Relaxed structures: amorphous SiO2/HfO2 with an oxide layer of 75% Ho and 25% W

Each slab has the added oxide between SiO2 below and HfO2 above. Learned potentials melted, quenched and relaxed it. DFT then relaxed only its middle, for up to 12 steps.

A slab (Hf24Ho6O111Si24W2), relaxed in r2SCAN:
167
Lattice="10.5 0 0 0 10.5 0 0 0 29" pbc="T T F"
O 6.674 5.241 5
O 9.338 4.465 5.141
O 5.724 2.921 5.245
O 8.583 6.984 5.23
O 5.652 0.36 5.374
O 0.932 2.723 5.517
O 3.814 4.537 5.456
O 0.122 8.522 5.472
O 7.84 9.416 5.468
Si 8.158 5.497 5.63
O 5.369 8.294 5.62
O 1.144 0.239 5.715
Si 5.435 4.437 5.699
O 3.397 1.702 5.808
O 3.029 6.829 5.837
Si 9.041 8.372 5.886
Si 5.002 1.686 5.991
Si 6.322 9.556 6.034
Si 0.051 3.935 6.095
Si 1.845 1.586 6.217
O 1.177 5.092 6.317
Si 1.333 9.261 6.319
Si 2.759 5.348 6.418
O 2.973 9.179 6.362
Si 4.019 7.942 6.452
O 5.596 4.886 7.261
O 8.157 5.403 7.258
O 5.412 1.902 7.536
O 9.838 3.473 7.49
O 8.956 8.503 7.508
O 6.14 9.698 7.652
O 1.737 1.59 7.837
O 4.577 7.365 7.889
O 0.969 8.95 7.875
O 3.217 5.222 8.001
Si 8.679 4.283 8.308
Si 4.744 5.787 8.314
Si 9.995 9.21 8.521
O 9.903 0.354 8.57
O 7.448 3.324 8.766
Si 6.194 2.329 8.893
Si 0.808 1.087 9.046
Si 5.82 10.048 9.221
O 6.631 0.918 9.527
O 4.243 10.24 9.556
O 9.199 4.892 9.701
O 5.27 5.764 9.838
O 1.643 10.457 9.857
O 0.37 2.265 10.045
O 5.278 3.133 9.972
O 9.72 8.681 10.02
O 6.38 9.011 10.376
Si 2.971 9.765 10.488
O 3.047 8.158 10.632
Si 5.613 4.448 10.831
O 9.25 0.567 11.242
O 2.889 3.101 11.235
O 7.121 4.623 11.337
Si 8.767 4.659 11.275
Si 9.603 9.505 11.42
Si 10.164 1.914 11.467
O 9.249 3.188 11.82
Ho 4.359 7.106 11.899
O 4.603 4.813 12.047
Si 6.754 9.246 11.963
O 2.903 10.317 12.032
O 9.363 5.853 12.131
O 8.338 8.887 12.247
O 0.481 9.243 12.233
O 6.434 0.269 12.439
O 0.747 1.396 12.549
O 6.028 8.101 12.836
W 3.045 3.62 12.874
Ho 0.691 6.6 12.921
Si 1.491 10.466 12.876
O 1.503 4.539 13.078
O 3.001 6.965 13.543
O 3.249 2.082 13.713
W 6.569 1.313 14.047
O 6.224 3.07 14.103
O 10.159 7.47 14.429
O 1.633 10.14 14.402
O 3.85 4.649 14.463
O 8.165 1.161 14.621
Ho 8.021 7.665 14.559
Si 3.409 6.154 14.94
O 5.453 0.545 15.164
Ho 3.229 0.678 15.596
Ho 5.868 4.629 15.8
O 4.713 6.507 15.838
O 7.592 6.025 15.858
O 7.944 9.201 15.865
O 2.213 6.332 16.005
Ho 0.873 8.207 16.127
O 2.417 2.385 16.42
O 2.717 9.336 16.569
O 10.163 6.848 17.432
O 6.993 4.133 17.602
O 4.471 4.367 17.622
O 6.912 1.113 17.669
O 10.338 9.332 17.654
Hf 8.255 9.863 17.688
O 9.464 1.108 17.84
Hf 8.404 5.966 17.771
O 9.535 4.184 17.911
Hf 3.414 6.215 17.917
O 3.993 0.825 17.989
O 4.682 7.873 18.123
Hf 3.004 2.862 18.162
Hf 8.201 2.605 18.304
O 7.901 7.89 18.309
O 2.054 4.748 18.542
O 2.019 7.557 18.544
Hf 3.199 9.369 18.476
O 1.413 2.379 19.244
Hf 0.106 7.976 19.216
Hf 5.635 0.916 19.337
O 6.885 9.796 19.344
Hf 0.21 0.726 19.41
Hf 0.328 4.254 19.42
Hf 5.71 4.362 19.415
O 6.948 5.964 19.412
Hf 6.139 7.914 19.494
O 1.616 9.842 19.554
O 6.835 2.63 19.769
O 4.322 2.689 19.825
O 4.316 5.936 19.812
O 9.526 2.602 19.938
O 9.824 6.094 19.852
O 9.482 9.62 19.945
O 4.52 9.648 19.978
O 0.286 0.861 21.54
O 5.534 0.853 21.535
O 0.28 4.37 21.537
O 5.528 4.356 21.53
O 0.288 7.875 21.547
O 5.536 7.851 21.538
O 3.005 0.859 21.732
O 8.255 0.86 21.736
O 2.999 4.359 21.723
O 8.252 4.365 21.73
O 3.006 7.862 21.735
O 8.258 7.864 21.742
Hf 4.115 2.61 22.012
Hf 9.365 2.614 22.017
Hf 4.119 6.108 22.014
Hf 9.37 6.114 22.026
Hf 4.121 9.61 22.019
Hf 9.374 9.614 22.031
Hf 1.532 0.863 23.125
Hf 6.781 0.857 23.123
Hf 1.531 4.363 23.12
Hf 6.777 4.358 23.119
Hf 1.537 7.864 23.13
Hf 6.782 7.857 23.127
O 0.231 2.622 23.491
O 2.675 2.613 23.542
O 5.48 2.609 23.489
O 7.922 2.611 23.542
O 0.239 6.118 23.5
O 2.681 6.109 23.541
O 5.484 6.102 23.492
O 0.237 9.622 23.511
O 2.68 9.614 23.547
O 5.485 9.606 23.496
O 7.927 6.107 23.551
O 7.927 9.611 23.553

A slab (Hf24Ho6O111Si24W2), relaxed in r2SCAN:
167
Lattice="10.5 0 0 0 10.5 0 0 0 30" pbc="T T F"
O 9.456 5.36 5.442
O 4.896 7.964 5.438
O 6.75 5.894 5.464
O 4.37 0.25 5.739
O 0.571 7.324 5.738
O 1.628 4.806 5.824
O 2.514 9.02 5.84
O 4.18 5.397 5.896
Si 5.356 6.507 6.057
O 6.089 2.103 6.205
O 3.513 2.834 6.183
Si 0.357 5.767 6.177
Si 4.083 9.208 6.162
O 0.042 10.028 6.192
Si 8.049 5.33 6.269
Si 1.043 8.726 6.399
Si 3.06 4.377 6.497
Si 4.574 1.642 6.556
O 7.927 3.803 6.777
O 8.487 1.21 6.974
Si 7.349 2.369 7.186
Si 9.803 0.37 7.396
O 8.207 6.273 7.589
O 5.62 6.753 7.64
O 4.476 9.098 7.743
O 0.142 5.611 7.798
O 1.114 8.47 7.991
O 0.369 1.413 8.101
O 2.906 4.525 8.12
O 4.504 1.344 8.161
O 9.441 9.755 8.525
Si 4.758 7.742 8.577
O 6.78 2.412 8.722
Si 9.351 6.058 8.703
O 3.315 7.041 8.743
Si 0.017 8.71 9.149
Si 2.798 5.611 9.315
Si 5.517 1.641 9.389
O 9.605 7.441 9.482
Si 0.632 1.701 9.676
O 0.841 3.261 9.917
O 9.357 4.978 9.927
O 5.936 0.222 9.983
O 5.541 8.073 9.977
O 1.412 5.74 10.134
O 1.945 0.958 10.313
O 9.857 1.087 10.42
O 3.872 5.066 10.409
O 0.916 9.075 10.421
O 4.858 2.523 10.642
Si 0.306 4.618 10.63
O 3.646 9.547 10.651
Si 5.278 9.493 10.811
Si 2.143 9.983 10.937
Si 4.05 3.788 11.376
O 7.822 2.046 11.627
Si 9.127 1.196 11.853
O 2.786 3.329 12.232
O 0.296 4.466 12.227
O 5.821 9.59 12.292
O 5.23 4.376 12.363
O 1.961 9.743 12.557
O 8.909 10.27 12.588
O 10.327 1.829 12.865
Ho 6.229 2.439 12.861
Hf 5.23 6.345 13.067
O 3.565 7.453 13.083
Hf 1.211 3.242 13.535
O 6.736 7.305 13.469
Si 2.643 8.648 13.629
O 7.638 4.049 13.727
O 4.697 1.503 13.991
Ho 7.251 9.368 13.962
Ho 0.14 10.384 14.032
O 1.258 8.164 14.338
O 2.051 1.476 14.417
O 7.936 1.472 14.417
O 9.266 8.583 14.571
O 3.422 9.661 14.603
Si 3.501 0.808 14.771
O 2.381 4.426 14.928
O 5.085 5.517 14.88
W 8.407 3.078 14.967
O 10.222 5.975 15.116
Si 10.38 7.559 15.11
O 10.182 3.375 15.211
O 6.173 10.003 15.834
W 3.708 5.077 15.933
O 0.049 0.171 16.095
O 3.846 0.802 16.428
O 7.363 3.308 16.358
O 3.132 6.591 16.62
O 0.161 7.81 16.726
O 4.245 3.804 17.038
Si 5.149 10.359 16.969
Ho 0.066 5.52 17.232
Hf 0.1 9.58 17.645
O 4.705 9.194 18.004
O 5.556 0.956 18.215
O 1.614 3.588 18.258
O 9.232 3.786 18.289
O 8.722 9.185 18.344
O 8.981 1.237 18.429
Ho 3.342 2.188 18.378
Ho 7.209 2.48 18.351
O 1.892 8.92 18.436
O 8.881 6.268 18.489
O 5.049 6.397 18.514
O 1.452 0.898 18.576
O 1.711 6.186 18.661
Hf 3.382 7.526 18.717
Hf 0.093 2.441 18.973
O 3.796 3.878 19.82
O 6.934 4.033 19.759
Hf 8.676 7.773 19.788
Hf 5.332 5.272 20.045
Hf 8.663 0.118 20.054
Hf 2.003 4.866 20.061
Hf 8.826 4.923 20.053
O 10.361 9.284 20.116
Hf 1.89 10.078 20.117
Hf 5.31 10.167 20.051
O 3.536 1.02 20.331
O 3.637 8.955 20.308
O 7.08 9.186 20.265
O 0.14 3.94 20.392
O 6.972 1.263 20.455
O 10.366 1.298 20.623
O 3.455 6.365 20.56
O 7.17 6.46 20.564
O 10.124 6.553 20.624
O 1.726 0.02 22.188
O 5.235 0.02 22.189
O 8.726 0.019 22.192
O 1.726 5.271 22.188
O 5.232 5.271 22.19
O 8.726 5.268 22.192
O 1.725 2.544 22.381
O 5.228 2.546 22.382
O 8.725 2.544 22.388
O 1.727 7.795 22.38
O 5.23 7.795 22.384
O 8.728 7.794 22.386
Hf 3.477 1.431 22.672
Hf 6.976 1.428 22.677
Hf 10.475 1.429 22.674
Hf 3.478 6.681 22.672
Hf 6.979 6.679 22.675
Hf 10.476 6.68 22.673
Hf 1.727 4.015 23.77
Hf 5.228 4.015 23.772
Hf 8.726 4.014 23.775
Hf 1.729 9.265 23.77
Hf 5.231 9.265 23.772
Hf 8.729 9.264 23.775
O 3.478 0.058 24.14
O 10.477 0.057 24.147
O 3.476 5.307 24.142
O 6.976 5.305 24.149
O 10.475 5.307 24.146
O 6.978 0.055 24.151
O 3.475 2.867 24.196
O 6.974 2.864 24.202
O 10.477 2.867 24.199
O 3.478 8.117 24.197
O 6.979 8.114 24.201
O 10.48 8.117 24.198

A slab (Hf24Ho6O111Si24W2), relaxed in r2SCAN:
167
Lattice="10.5 0 0 0 10.5 0 0 0 29" pbc="T T F"
O 3.771 7.743 5.072
O 9.585 5.311 5.176
O 9.465 2.635 5.299
O 1.26 6.575 5.349
O 9.933 0.17 5.35
O 1.648 9.165 5.45
O 5.697 9.625 5.353
O 7.476 1.032 5.713
O 9.752 8.157 5.729
O 6.062 6.858 5.843
Si 2.315 7.725 5.768
Si 10.224 6.617 5.914
Si 5.131 8.196 5.859
O 4.958 1.707 6.049
Si 9.016 1.282 6.066
Si 9.757 3.975 6.104
Si 0.182 9.459 6.066
Si 6.038 0.501 6.175
O 5.662 4.224 6.418
O 0.708 3.971 6.821
Si 4.71 3.021 6.987
O 3.136 3.356 7.015
Si 5.891 5.716 7.017
O 8.655 4.036 7.292
O 2.402 7.455 7.378
O 4.741 8.423 7.43
O 9.818 6.382 7.485
O 0.458 9.829 7.642
O 6.136 0.165 7.735
O 9.345 1.273 7.687
Si 1.774 3.389 7.886
O 4.539 5.926 7.909
O 7.151 5.95 8.006
Si 8.667 5.42 8.126
Si 3.788 7.325 8.185
O 1.317 1.88 8.317
Si 0.189 0.711 8.476
O 5.104 2.772 8.532
O 2.133 4.485 9.097
Si 6.201 10.295 9.345
O 8.983 5.126 9.672
O 3.163 7.085 9.656
O 7.435 9.381 9.871
Si 5.566 2.51 10.024
O 4.776 9.68 9.969
O 0.01 0.495 10.055
O 6.477 1.198 10.097
Si 2.729 5.572 10.203
O 2.509 0.428 10.394
O 6.398 3.755 10.591
O 8.966 7.49 10.697
O 4.175 5.143 10.86
O 6.827 6.17 10.944
Si 1.175 1.105 11.048
O 4.262 2.308 10.959
Si 8.453 5.965 10.96
Si 3.578 9.914 11.062
O 1.141 2.68 11.174
Si 5.725 5.05 11.292
O 1.568 5.828 11.315
Si 8.165 8.859 11.262
Ho 0.595 7.994 11.836
O 2.707 8.753 11.762
O 9.436 9.465 11.995
O 9.221 5.429 12.25
O 6.955 8.532 12.316
Ho 0.466 4.216 12.44
O 4.173 0.167 12.45
Si 4.322 1.819 12.498
O 1.112 0.458 12.607
O 5.805 4.909 12.91
O 9.652 2.329 12.964
O 5.776 2.234 13.071
O 3.22 2.483 13.416
O 4.767 7.853 13.808
Si 6.311 8.401 13.793
Si 5.981 3.622 13.873
O 1.077 7.817 13.852
W 0.327 1.543 13.995
Ho 2.898 9.297 14.077
O 1.024 3.188 14.467
O 6.492 9.766 14.623
O 7.076 7.217 14.704
O 7.279 3.449 14.782
O 4.819 3.978 15.029
O 2.007 0.841 15.137
O 9.869 0.711 15.232
O 2.549 5.953 15.359
Hf 3.104 2.565 15.502
Ho 4.636 6.262 15.45
O 9.515 6.473 15.809
Hf 1.017 7.051 15.759
O 4.844 1.557 15.928
O 4.148 9.274 15.923
O 1.728 8.909 15.999
W 7.827 6.792 16.419
Hf 5.806 10.347 16.388
O 6.619 5.452 16.512
Hf 6.409 3.162 16.575
Hf 0.577 10.465 16.872
O 7.253 8.383 17.049
O 7.173 1.327 17.095
O 2.056 2.922 17.16
O 4.541 7.103 17.532
O 9.862 9.141 17.502
O 4.823 3.634 17.639
Hf 3.145 8.845 17.666
O 1.672 7.205 17.762
O 10.301 1.53 17.974
O 7.892 3.604 18.044
O 4.903 9.934 18.241
O 2.068 10.394 18.178
O 8.382 6.341 18.264
Hf 8.436 1.684 18.716
Hf 1.169 2.882 18.887
O 0.582 4.774 18.914
Ho 8.584 8.477 19.098
Hf 4.905 6.772 19.419
O 7.802 10.476 19.365
Hf 4.658 3.641 19.549
Hf 1.471 6.429 19.541
Hf 8.264 4.769 19.557
O 3.451 5.313 19.62
O 6.283 5.171 19.7
O 3.171 7.85 19.904
O 6.345 2.286 19.984
O 2.965 2.582 19.953
O 9.645 2.875 19.974
O 6.406 8.065 20.03
Ho 5.769 10.438 20.032
O 10.229 7.399 20.064
O 1.276 3.978 21.67
O 4.782 3.977 21.664
O 8.28 3.979 21.667
O 1.281 9.229 21.68
O 4.783 9.23 21.68
O 8.284 9.232 21.681
O 4.781 1.45 21.867
O 1.28 1.451 21.867
O 8.281 1.451 21.875
O 1.282 6.703 21.868
O 4.782 6.703 21.863
O 8.281 6.706 21.869
Hf 3.031 2.567 22.15
Hf 6.531 2.566 22.152
Hf 10.03 2.569 22.156
Hf 3.032 7.82 22.161
Hf 6.532 7.821 22.16
Hf 10.032 7.821 22.162
Hf 4.781 5.23 23.249
Hf 1.281 5.232 23.254
Hf 8.279 5.23 23.252
Hf 1.281 10.485 23.263
Hf 4.78 10.485 23.264
Hf 8.281 10.483 23.267
O 3.032 3.939 23.619
O 6.53 3.937 23.621
O 10.027 3.938 23.627
O 3.031 9.191 23.634
O 6.532 9.188 23.636
O 10.034 9.191 23.637
O 3.031 1.135 23.685
O 6.527 1.132 23.688
O 10.032 1.134 23.689
O 3.033 6.379 23.682
O 6.529 6.378 23.681
O 10.031 6.379 23.682

A slab (Hf24Ho6O111Si24W2), relaxed in r2SCAN:
167
Lattice="10.5 0 0 0 10.5 0 0 0 30" pbc="T T F"
O 0.125 0.099 5.416
O 0.422 7.996 5.473
O 2.744 9.601 5.623
O 8.546 9.056 5.72
O 8.246 1.367 5.84
Si 1.164 9.407 5.881
O 7.656 3.997 6.024
O 8.871 6.288 5.983
Si 9.131 0.048 6.122
Si 9.46 7.758 6.203
O 4.395 0.877 6.572
O 6.388 6.367 6.56
O 4.925 8.612 6.638
Si 7.792 2.586 6.83
Si 7.702 5.45 6.759
Si 3.871 9.848 6.807
O 3.899 6.18 7.28
Si 5.206 7.167 7.321
O 3.931 3.467 7.384
O 6.352 2.299 7.484
O 1.158 9.436 7.493
Si 4.771 2.083 7.616
O 9.624 7.905 7.839
O 9.299 10.493 7.752
O 8.867 2.793 8.041
Si 3.706 4.853 8.216
Si 10.282 9.322 8.299
O 7.91 5.144 8.364
O 3.472 9.816 8.395
O 2.251 5.004 8.914
O 5.641 7.363 8.885
O 4.45 1.598 9.129
Si 8.786 3.986 9.152
O 4.946 4.865 9.29
O 10.267 4.559 9.533
Si 3.666 0.287 9.659
O 10.249 9.454 9.903
Si 5.563 6.194 10.002
Si 1.291 4.345 10.057
O 1.824 2.856 10.226
O 2.256 0.512 10.375
O 8.235 3.255 10.492
O 4.662 10.044 10.712
O 6.942 6.167 10.761
O 4.376 6.578 11.071
O 8.668 0.701 11.341
Si 1.495 1.645 11.357
Si 9.812 10.035 11.352
Si 8.912 2.312 11.638
O 1.419 5.08 11.578
O 0.018 2.437 11.718
O 0.651 0.113 12.098
Si 4.829 9.635 12.23
Ho 7.779 7.269 12.283
O 9.484 8.755 12.314
O 2.558 1.967 12.563
Si 4.261 6.906 12.614
O 6.295 9.037 12.574
O 3.725 8.458 12.687
O 8.685 5.477 12.805
O 8.245 2.825 13.04
Si 1.701 5.376 13.115
O 4.622 0.348 13.29
O 3.144 6.019 13.354
O 5.648 6.572 13.397
Ho 0.912 8.941 13.6
Si 3.308 1.237 13.798
Si 8.294 4.28 13.763
O 0.584 6.433 13.828
O 2.229 0.115 14.366
O 1.547 4.386 14.479
O 6.924 4.643 14.592
O 3.852 2.309 14.838
Ho 6.408 9.412 14.755
O 9.475 4.282 14.909
Si 6.292 6.113 14.885
O 7.439 7.344 14.936
O 7.385 0.836 14.961
Si 0.224 5.26 15.046
O 10.392 9.098 15.414
O 4.644 8.746 15.482
O 5.138 6.028 15.992
O 9.811 1.369 16.144
Ho 3.427 3.87 16.218
Ho 1.292 0.369 16.298
W 8.166 0.964 16.545
O 0.096 6.022 16.459
Ho 9.118 7.776 16.647
O 2.717 5.975 16.803
O 2.006 2.366 16.887
Hf 3.985 7.668 16.91
O 7.659 9.576 16.862
O 7.356 2.442 17.117
O 2.442 9.136 17.09
O 7.634 5.956 17.302
Hf 1.354 6.162 18.239
O 0.204 7.905 18.37
O 5.338 8.208 18.354
O 3.656 3.692 18.48
O 0.734 0.535 18.567
O 8.532 0.668 18.65
O 0.988 4.227 18.731
O 6.032 0.684 18.809
O 3.222 0.61 18.907
Hf 2.045 2.383 18.89
O 8.674 4.141 18.935
O 6.224 4.18 18.89
O 2.864 7.467 18.946
O 8.163 7.623 18.929
W 7.453 5.631 19.018
Hf 1.986 9.426 19.064
Hf 7.012 9.408 19.069
Hf 7.218 2.371 19.215
O 5.976 6.229 20.038
Hf 9.907 0.642 20.232
Hf 4.547 4.115 20.229
Hf 4.63 0.651 20.319
Hf 10.147 4.206 20.326
O 0.493 6.103 20.255
Hf 4.461 7.622 20.267
Hf 9.773 7.748 20.279
O 0.545 2.359 20.39
O 0.5 9.375 20.53
O 5.755 2.41 20.601
O 5.746 9.344 20.598
O 3.25 2.482 20.73
O 8.522 5.871 20.693
O 3.248 9.352 20.732
O 8.453 9.486 20.676
O 8.536 2.291 20.757
O 3.492 5.801 20.778
O 4.431 0.636 22.398
O 9.684 0.638 22.41
O 4.431 4.144 22.403
O 9.683 4.14 22.411
O 4.431 7.636 22.4
O 9.684 7.635 22.41
O 1.904 0.636 22.596
O 7.156 0.638 22.6
O 1.902 4.14 22.59
O 7.157 4.138 22.6
O 1.901 7.634 22.596
O 7.155 7.638 22.602
Hf 3.021 2.389 22.878
Hf 8.274 2.388 22.89
Hf 3.022 5.888 22.883
Hf 8.274 5.89 22.894
Hf 3.019 9.386 22.88
Hf 8.271 9.388 22.892
Hf 0.439 0.636 23.991
Hf 5.682 0.636 23.984
Hf 0.44 4.137 23.991
Hf 5.685 4.138 23.988
Hf 0.437 7.635 23.994
Hf 5.681 7.637 23.988
O 1.586 2.39 24.407
O 4.389 2.389 24.352
O 6.83 2.388 24.412
O 9.643 2.388 24.365
O 1.586 5.883 24.414
O 4.387 5.896 24.361
O 6.829 5.886 24.416
O 9.641 5.893 24.37
O 1.587 9.384 24.413
O 4.388 9.389 24.353
O 6.83 9.388 24.416
O 9.644 9.389 24.363

A slab (Hf24Ho6O111Si24W2), relaxed in r2SCAN:
167
Lattice="10.5 0 0 0 10.5 0 0 0 29" pbc="T T F"
O 7.008 1.477 5.013
O 7.602 4.289 5.046
O 7.91 9.407 5.099
O 3.692 1.853 5.214
O 3.615 4.779 5.314
O 8.846 6.849 5.272
O 2.352 7.379 5.389
O 5.194 10.15 5.418
O 0.074 8.82 5.622
O 2.514 9.981 5.716
Si 6.789 10.482 5.658
Si 7.038 2.917 5.783
Si 9.007 8.393 5.825
Si 7.943 5.652 5.919
Si 3.836 0.393 5.968
Si 3.943 3.288 5.968
Si 2.973 6.073 6.137
Si 1.629 8.667 6.11
O 6.534 6.389 6.231
O 5.534 3.272 6.324
O 8.116 2.613 6.949
O 1.665 5.462 6.888
O 4.109 6.675 7.143
O 2.869 3.189 7.198
O 8.678 5.124 7.283
O 6.96 10.434 7.279
O 8.649 8.45 7.423
O 0.127 3.354 7.502
O 3.984 0.674 7.573
Si 5.672 6.67 7.562
Si 1.584 4.051 7.666
O 1.655 8.47 7.736
Si 9.042 3.619 7.797
Si 7.398 9.168 8.199
O 6.181 8.06 8.258
O 5.913 5.393 8.53
Si 3.781 0.568 9.196
Si 1.426 9.035 9.231
O 8.785 3.359 9.332
O 1.81 4.216 9.268
O 0.041 9.853 9.524
O 7.885 9.706 9.618
O 2.701 9.928 9.55
O 3.086 1.919 9.723
O 5.124 0.171 10.048
Si 5.595 5.032 10.096
Si 2.859 3.424 10.223
O 4.288 4.139 10.157
O 1.431 7.784 10.256
O 8.953 5.719 10.5
Si 9.234 9.776 10.495
Si 8.414 4.189 10.643
O 6.812 4.215 10.779
O 5.355 6.367 10.978
O 9.289 8.361 11.3
O 9.129 0.566 11.488
Si 5.21 10.2 11.644
O 2.278 3.514 11.711
Si 9.241 6.79 11.679
O 4.529 8.696 11.742
O 9.141 3.35 11.808
Si 1.529 7.44 11.815
O 2.913 6.648 12.091
Si 4.476 7.14 12.082
O 0.286 6.411 12.185
O 6.706 10.039 12.316
Si 9.5 1.879 12.404
O 4.389 0.712 12.545
O 0.591 1.715 12.607
O 8.104 6.55 12.789
O 1.327 8.666 12.852
Si 1.712 2.814 13.049
O 5.004 6.801 13.609
O 8.563 1.878 13.762
O 2.884 2.345 14.029
O 0.92 3.851 14.011
Hf 7.62 10.482 14.005
O 9.784 10.293 14.362
O 10.028 7.651 14.522
Ho 4.102 0.603 14.64
Ho 0.736 5.852 14.593
W 0.683 9.265 14.59
Hf 8.155 6.898 14.711
O 2.077 10.333 14.723
O 2.63 7.114 14.944
O 7.666 8.813 15.129
O 6.26 0.558 15.22
O 9.158 5.239 15.294
W 4.326 6.924 15.361
O 4.65 8.726 15.548
Ho 9.006 3.163 15.707
O 4.336 5.088 15.811
O 6.534 6.554 15.905
Ho 2.434 3.288 15.966
O 4.158 2.014 16.326
O 0.429 2.172 16.263
O 1.46 5.173 16.411
O 0.792 8.861 16.37
O 6.954 3.417 16.693
Ho 6.317 9.162 16.945
Hf 5.979 5.115 17.273
O 4.599 6.931 17.534
O 7.268 0.512 17.589
Hf 5.689 1.86 17.59
O 9.506 3.54 17.947
O 4.745 10.486 17.908
O 9.715 0.106 18.019
O 9.953 7.197 18.118
Hf 0.368 1.831 18.196
O 4.838 3.715 18.167
Ho 0.537 5.247 18.268
Hf 0.5 9.025 18.336
O 1.871 3.193 18.41
O 1.677 0.365 18.689
O 7.346 5.49 18.791
O 7.393 8.721 18.912
O 2.282 8.468 19.015
Hf 8.21 0.198 19.341
O 2.307 5.575 19.383
Hf 3.697 7.077 19.399
Hf 3.496 10.417 19.429
O 7.056 2.088 19.457
Hf 8.284 3.651 19.547
Hf 8.523 7.154 19.512
Hf 3.434 3.803 19.562
O 4.178 1.824 19.903
O 9.648 1.916 19.955
O 9.738 8.907 20.025
O 9.609 5.324 20.054
O 4.705 5.404 20.067
O 4.604 8.813 20.06
O 3.288 0.13 21.645
O 8.538 0.113 21.645
O 3.289 3.624 21.639
O 8.538 3.614 21.639
O 3.288 7.132 21.642
O 8.538 7.116 21.643
O 0.568 0.123 21.841
O 5.818 0.121 21.838
O 0.567 3.621 21.841
O 5.817 3.621 21.835
O 0.566 7.126 21.842
O 5.817 7.124 21.837
Hf 4.702 1.872 22.124
Hf 9.953 1.87 22.126
Hf 4.706 5.373 22.12
Hf 9.955 5.37 22.126
Hf 4.701 8.873 22.127
Hf 9.951 8.873 22.129
Hf 2.038 0.126 23.232
Hf 7.287 0.116 23.229
Hf 2.043 3.623 23.227
Hf 7.29 3.616 23.225
Hf 2.04 7.126 23.229
Hf 7.289 7.117 23.228
O 3.336 1.879 23.601
O 8.582 1.865 23.597
O 3.339 5.376 23.593
O 6.145 5.37 23.649
O 8.587 5.36 23.598
O 3.334 8.877 23.602
O 8.582 8.861 23.603
O 0.893 1.875 23.657
O 6.141 1.869 23.652
O 0.898 5.375 23.652
O 0.891 8.878 23.658
O 6.14 8.869 23.655
